Relaxed point defects in BiSb3 (R-3m)

Each is one defect in a periodic cell, named by the atoms that it adds and removes. Nearby atoms may have rearranged, and its site needn't be the most stable one. Unless it was free, the lattice is the bulk crystal's, which may come from another functional.

One Bi vacancy (Bi15Sb48), relaxed in r2SCAN+rVV10:
63
Lattice="-2.1873 11.3658 0 10.9367 3.7886 0 17.4987 -12.6286 -15.3988" pbc="T T T"
Bi 18.102 -7.221 -14.744
Bi 26.259 -7.531 -14.555
Bi 21.674 -7.505 -14.541
Bi 19.657 -3.994 -14.531
Bi 15.332 -3.8 -14.544
Bi 24.13 -3.797 -14.55
Bi 17.487 0.017 -14.54
Bi 21.889 -0.026 -14.544
Sb 19.666 -1.421 -12.315
Sb 21.736 2.58 -12.343
Sb 15.333 -8.823 -12.205
Sb 17.493 -5.137 -12.166
Sb 13.099 -5.031 -12.165
Sb 21.9 -5.037 -12.177
Sb 15.277 -1.261 -12.166
Sb 17.494 2.524 -12.146
Sb 19.691 1.193 -10.758
Sb 15.301 -6.343 -10.653
Sb 17.496 -2.551 -10.703
Sb 13.052 -2.49 -10.731
Sb 21.861 -2.528 -10.692
Sb 10.974 1.264 -10.737
Sb 15.305 1.264 -10.666
Sb 17.534 5.055 -10.649
Sb 10.928 -3.758 -8.451
Sb 15.272 -3.79 -8.472
Sb 8.743 -0.045 -8.463
Sb 17.485 -0.034 -8.476
Sb 13.124 0.001 -8.442
Sb 10.925 3.764 -8.436
Sb 15.289 3.788 -8.438
Sb 17.488 7.575 -8.437
Sb 15.317 -1.284 -6.952
Sb 8.735 2.486 -6.958
Sb 17.501 2.506 -6.961
Sb 10.924 6.306 -6.952
Sb 15.286 6.329 -6.953
Sb 8.752 -5.044 -6.944
Sb 10.958 -1.251 -6.943
Sb 13.119 2.512 -6.934
Sb 8.709 -2.557 -4.685
Sb 6.596 1.213 -4.69
Sb 10.95 1.271 -4.652
Sb 15.302 1.278 -4.704
Sb 4.377 5.043 -4.718
Sb 8.748 5.021 -4.702
Sb 13.12 5.121 -4.68
Sb 10.91 8.835 -4.7
Sb 4.387 0.004 -3.202
Sb 6.569 3.756 -3.219
Sb 10.959 3.834 -3.151
Sb 8.734 7.544 -3.198
Sb 4.366 7.568 -3.203
Sb 13.122 7.62 -3.176
Sb 10.945 11.358 -3.189
Sb 8.781 -0.043 -3.142
Bi 8.762 2.532 -0.823
Bi 4.366 2.571 -0.781
Bi 6.467 6.3 -0.805
Bi 10.966 6.486 -0.778
Bi 4.337 10.013 -0.8
Bi 0.047 10.076 -0.786
Bi 8.925 10.069 -0.786
